Relaxed surfaces of MnTl3 (P42/mnm)

Miller indices refer to the conventional cell with roughly a = 7.2 Å, c = 7.8 Å. A slab's termination, or an adsorbate's site, needn't be the most stable one. Unless it was free, the lattice is the bulk crystal's, which may come from another functional.

A (101) slab (8 Mn and 24 Tl atoms), relaxed in r2SCAN with the first 16 atoms held:
32
Lattice="7.4471 0 0 0 10.7148 0 0 0 23.6358" pbc="T T F"
Mn 4.738 0.886 9.623
Mn 6.433 6.244 9.623
Tl 6.216 3.321 9.92
Tl 4.954 8.678 9.92
Tl 0 0.181 10.352
Tl 3.724 5.539 10.352
Tl 2.493 2.399 10.784
Tl 1.231 7.757 10.784
Mn 1.014 4.834 11.081
Mn 2.709 10.191 11.081
Tl 4.954 0.689 12.554
Tl 6.216 6.046 12.554
Tl 0 2.951 13.029
Tl 3.724 8.308 13.029
Tl 2.493 5.213 13.504
Tl 1.231 10.571 13.504
Tl 3.734 7.008 7.35
Tl 0.337 1.825 7.467
Tl 3.789 3.101 7.624
Tl 0.012 8.417 7.618
Tl 1.137 5.092 8.017
Tl 2.666 10.318 7.994
Mn 6.46 0.987 14.979
Mn 4.714 6.347 14.978
Tl 4.992 3.411 15.454
Tl 6.178 8.769 15.466
Tl 3.79 0.293 15.783
Tl 7.381 5.648 15.786
Tl 1.228 2.429 16.239
Tl 2.501 7.789 16.242
Mn 2.643 4.872 16.273
Mn 1.084 10.231 16.274

A (101) slab (8 Mn and 24 Tl atoms), relaxed in r2SCAN with the first 10 atoms held:
32
Lattice="7.4471 0 0 0 10.7148 0 0 0 25.1087" pbc="T T F"
Mn 1.014 4.834 10.606
Mn 2.709 10.191 10.606
Tl 4.954 0.689 12.079
Tl 6.216 6.046 12.079
Tl 0 2.951 12.554
Tl 3.724 8.308 12.554
Tl 2.493 5.213 13.029
Tl 1.231 10.571 13.029
Mn 6.433 1.068 14.502
Mn 4.738 6.425 14.502
Tl 0.298 8.34 7.444
Tl 1.193 5.02 7.582
Tl 2.622 10.502 7.55
Mn 4.757 0.925 9.237
Mn 6.442 6.322 9.231
Tl 6.133 3.396 9.378
Tl 4.945 8.727 9.413
Tl 3.693 5.601 9.592
Tl 0.03 0.207 9.707
Tl 2.509 2.452 10.194
Tl 1.279 7.723 10.488
Tl 5.003 3.536 14.621
Tl 6.233 8.807 14.914
Tl 3.754 0.337 15.401
Tl 7.417 5.659 15.517
Tl 1.221 2.532 15.695
Tl 2.41 7.864 15.73
Mn 2.718 4.937 15.877
Mn 1.033 10.334 15.871
Tl 4.916 6.239 17.527
Tl 6.345 0.756 17.558
Tl 4.02 2.919 17.665

A (001) slab (8 Mn and 24 Tl atoms), relaxed in r2SCAN:
32
Lattice="7.4471 0 0 0 7.4471 0 0 0 29.8692" pbc="T T F"
Tl 6.25 1.177 7.39
Tl 4.059 3.452 8.33
Tl 0.144 3.739 8.897
Tl 3.685 7.295 8.885
Mn 1.058 0.948 9.27
Mn 6.481 6.365 9.259
Tl 6.17 1.246 10.978
Tl 1.345 6.082 10.958
Tl 2.516 2.466 11.114
Tl 4.984 4.943 11.155
Tl 0.026 3.667 12.885
Tl 3.726 7.411 12.893
Mn 4.746 2.679 13.006
Mn 2.745 4.677 13.025
Tl 6.215 1.191 14.915
Tl 2.506 2.429 14.884
Tl 4.99 4.915 14.886
Tl 1.251 6.151 14.919
Mn 1.013 0.953 16.777
Mn 6.458 6.402 16.796
Tl 0.028 3.686 16.91
Tl 3.733 7.393 16.917
Tl 6.222 1.217 18.65
Tl 1.243 6.187 18.685
Tl 2.412 2.358 18.844
Tl 5.034 4.971 18.824
Mn 4.723 2.642 20.543
Mn 2.699 4.67 20.532
Tl 3.613 0.016 20.907
Tl 0.071 3.572 20.916
Tl 7.151 7.17 21.472
Tl 4.953 4.902 22.412

A (212) slab (20 Mn and 60 Tl atoms, net moment 0.2 μB), relaxed in r2SCAN with the first 24 atoms held:
80
Lattice="10.7148 0 0 -5.1759 15.8274 0 0 0 26.9966" pbc="T T F"
Mn 5.015 15.336 11.322
Tl 6.046 3.715 11.375
Tl -1.855 11.643 11.416
Tl 2.951 2.717 12.239
Tl 5.72 10.631 12.239
Tl -0.144 1.719 13.102
Tl 2.581 9.619 13.062
Mn 6.425 5.926 13.155
Mn -0.342 9.923 13.268
Tl 5.213 0.532 13.529
Tl 3.502 5.822 13.508
Tl 0.363 7.127 13.498
Tl 7.938 8.431 13.489
Tl -4.487 13.721 13.468
Tl 3.132 15.04 13.498
Mn 1.068 4.33 13.729
Mn 5.015 8.328 13.841
Tl 8.86 4.635 13.935
Tl 0.87 12.534 13.895
Tl 5.72 3.623 14.758
Tl -2.225 11.536 14.758
Tl 2.581 2.611 15.581
Tl 5.395 10.539 15.621
Mn 1.249 14.745 15.675
Tl 8.358 0.722 7.36
Tl -0.016 15.77 7.999
Tl 7.79 7.862 8.208
Tl 1.886 12.983 8.222
Mn 0.953 4.182 8.338
Tl 5.555 5.331 8.307
Tl 8.754 4.056 8.354
Mn 4.895 8.13 8.392
Tl -2.019 13.133 8.396
Tl 5.125 14.245 8.434
Tl 2.404 6.7 8.463
Mn 6.347 2.573 8.767
Tl 3.421 2.893 8.787
Mn -0.496 6.501 8.899
Tl 6.065 10.703 8.912
Tl 2.843 9.913 9.37
Tl 0.195 1.693 9.512
Tl -0.037 8.787 10.451
Mn 6.472 12.948 10.648
Tl 7.754 0.828 10.653
Mn 4.837 1.116 10.762
Tl 0.316 14.123 10.949
Tl -2.787 15.471 10.88
Tl 8.286 6.173 11.007
Tl 0.638 4.901 11.054
Tl 5.146 7.511 11.073
Mn 1.086 11.35 11.238
Tl 3.543 12.795 11.161
Tl 7.916 1.482 15.848
Mn -0.346 2.92 15.785
Tl 6.316 6.741 15.922
Tl 0.131 9.383 15.942
Tl 3.193 8.058 16.022
Tl 0.428 0.134 16.085
Tl -1.657 14.559 16.059
Mn -4.141 13.132 16.239
Mn 4.97 1.292 16.34
Tl 0.629 5.63 16.377
Tl 3.636 13.523 16.652
Tl 0.521 12.586 17.492
Tl 8.611 4.297 17.72
Tl 5.307 3.525 18.093
Mn 1.222 7.749 18.111
Tl -2.686 11.365 18.198
Mn 5.136 11.632 18.23
Tl 6.57 0.014 18.598
Tl 3.004 0.705 18.643
Mn 6.531 6.086 18.601
Tl -1.688 7.539 18.555
Tl 2.685 10.263 18.591
Tl 1.591 3.642 18.724
Tl 5.893 8.885 18.692
Mn -0.226 10.074 18.651
Tl 9.806 1.399 18.833
Tl 3.637 6.367 18.85
Tl -4.513 14.282 19.084

A (111) slab (12 Mn and 36 Tl atoms, net moment 0.2 μB), relaxed in r2SCAN:
48
Lattice="10.5318 0 0 5.2659 9.3315 0 0 0 27.442" pbc="T T F"
Tl 7.919 1.924 7.191
Tl 4.713 1.553 7.76
Tl 8.805 7.901 8.331
Tl 12.189 8.073 8.333
Mn 10.581 5.64 8.524
Tl 10.68 2.784 8.891
Tl 13.31 4.954 9.049
Tl 7.867 4.832 9.121
Mn 1.489 0.266 9.426
Mn 9.164 0.282 9.47
Tl 5.353 7.061 9.586
Mn 5.284 4.276 10.346
Tl 7.001 1.879 10.429
Tl 3.33 2.045 10.574
Tl 10.578 5.803 11.295
Tl 13.158 8.035 11.516
Tl 8.031 8.068 11.541
Tl 10.623 0.738 11.962
Tl 3.553 4.992 12.599
Tl 7.014 5.039 12.578
Mn 5.303 2.619 12.664
Tl 10.612 9.135 13.283
Tl 7.982 1.95 13.61
Mn 9.144 6.568 13.721
Mn 12.013 6.568 13.721
Tl 2.717 1.855 13.832
Tl 10.612 4.002 14.159
Mn 10.569 1.186 14.778
Tl 14.084 8.144 14.843
Tl 7.014 8.098 14.864
Tl 5.357 3.067 15.48
Tl 8.031 5.069 15.901
Tl 13.158 5.102 15.926
Tl 10.578 7.334 16.147
Tl 8.596 1.76 16.868
Tl 1.735 1.926 17.013
Mn 5.284 8.86 17.096
Tl 5.353 6.076 17.856
Mn 3.898 3.523 17.972
Mn 6.755 3.54 18.016
Tl 7.867 8.305 18.321
Tl 13.31 8.183 18.393
Tl 5.414 1.021 18.551
Mn 10.581 7.497 18.918
Tl 12.189 5.064 19.109
Tl 8.805 5.235 19.111
Tl 9.979 2.252 19.682
Tl 2.653 1.881 20.251

A (112) slab (16 Mn and 48 Tl atoms, net moment 0.3 μB), relaxed in r2SCAN with the first 27 atoms held:
64
Lattice="10.5318 0 0 0 13.0486 0 0 0 26.7859" pbc="T T F"
Tl 5.266 9.346 11.313
Tl 0 2.858 11.362
Mn 5.266 12.189 11.658
Tl 3.525 1.417 12.34
Tl 7.007 1.417 12.34
Tl 2.633 4.697 12.365
Tl 7.899 4.697 12.365
Tl 1.741 7.978 12.39
Tl 8.791 7.978 12.39
Tl 2.633 11.222 12.365
Tl 7.899 11.222 12.365
Mn 0 10.254 13.073
Tl 0 0.048 13.418
Tl 5.266 6.536 13.368
Mn 1.434 2.572 13.92
Mn 9.097 2.572 13.92
Tl 0 5.096 14.422
Tl 5.266 11.657 14.471
Mn 0 7.939 14.767
Tl 1.741 10.215 15.449
Tl 8.791 10.215 15.449
Tl 2.633 0.447 15.474
Tl 7.899 0.447 15.474
Tl 3.525 3.727 15.499
Tl 7.007 3.727 15.499
Tl 2.633 6.971 15.474
Tl 7.899 6.971 15.474
Tl 0 8.52 7.63
Mn 1.37 11.164 7.949
Mn 9.162 11.164 7.949
Tl 5.266 7.043 8.144
Tl 0 0.665 8.157
Mn 0 3.473 8.661
Tl 2.701 2.549 9.062
Tl 7.831 2.549 9.062
Tl 1.643 5.801 9.237
Tl 8.889 5.801 9.237
Tl 2.8 9.01 9.157
Tl 7.732 9.01 9.157
Tl 3.509 12.422 9.227
Tl 7.022 12.422 9.227
Mn 5.266 1.526 10.056
Tl 5.266 4.343 10.27
Tl 0 10.853 10.414
Mn 3.829 6.846 10.839
Mn 6.702 6.846 10.839
Mn 5.266 5.975 16.123
Tl 0 2.404 16.413
Tl 5.266 8.699 16.844
Mn 3.866 11.257 16.969
Mn 6.665 11.257 16.969
Tl 5.266 0.729 17.64
Tl 0 5.761 17.724
Mn 5.266 3.578 17.807
Tl 1.772 8.805 18.389
Tl 8.759 8.805 18.389
Tl 1.78 12.287 18.55
Tl 8.752 12.287 18.55
Tl 3.492 5.881 18.598
Tl 7.04 5.881 18.598
Tl 2.581 2.639 18.667
Tl 7.951 2.639 18.667
Mn 0 1.369 18.973
Tl 5.266 10.888 19.597

A (102) slab (12 Mn and 36 Tl atoms, net moment 0.2 μB), relaxed in r2SCAN with the first 19 atoms held:
48
Lattice="7.4471 0 0 0 16.7686 0 0 0 24.6092" pbc="T T F"
Tl 2.493 0.426 10.567
Tl 2.493 8.839 10.621
Mn 6.433 4.44 10.693
Tl 3.724 3.539 11.159
Tl 3.724 11.924 11.159
Mn 1.014 2.638 11.625
Tl 4.954 15.008 11.697
Tl 4.954 6.652 11.752
Tl 1.231 5.503 12.277
Tl 1.231 13.916 12.332
Mn 4.738 9.517 12.404
Tl 0 0.232 12.87
Tl 0 8.616 12.87
Mn 2.709 7.715 13.336
Tl 6.216 3.317 13.408
Tl 6.216 11.729 13.463
Tl 2.493 2.224 14.043
Tl 2.493 10.58 13.988
Mn 6.433 14.594 14.115
Tl 2.454 15.825 7.212
Tl 3.635 10.122 7.724
Mn 6.257 11.191 7.721
Tl 3.924 2.243 7.943
Tl 4.792 13.458 8.249
Mn 0.964 9.389 8.375
Tl 3.845 6.04 8.715
Tl 1.164 3.703 8.768
Tl 1.237 12.246 8.798
Tl 0.081 6.728 9.149
Tl 7.411 15.244 9.144
Mn 4.733 16.21 9.091
Tl 6.094 9.584 9.993
Mn 2.661 14.391 9.968
Tl 6.301 1.568 10.074
Tl 3.64 5.301 14.615
Tl 3.732 13.612 14.794
Mn 0.999 12.771 14.946
Tl 5.017 8.253 15.201
Tl 4.97 16.664 15.373
Mn 4.702 2.796 15.779
Tl 1.246 15.532 15.763
Tl 1.248 7.23 15.894
Tl 0.047 10.188 16.24
Tl 7.345 1.895 16.413
Tl 6.481 5.097 16.359
Mn 2.631 1.046 16.595
Tl 6.197 13.311 16.88
Tl 2.331 3.961 17.232
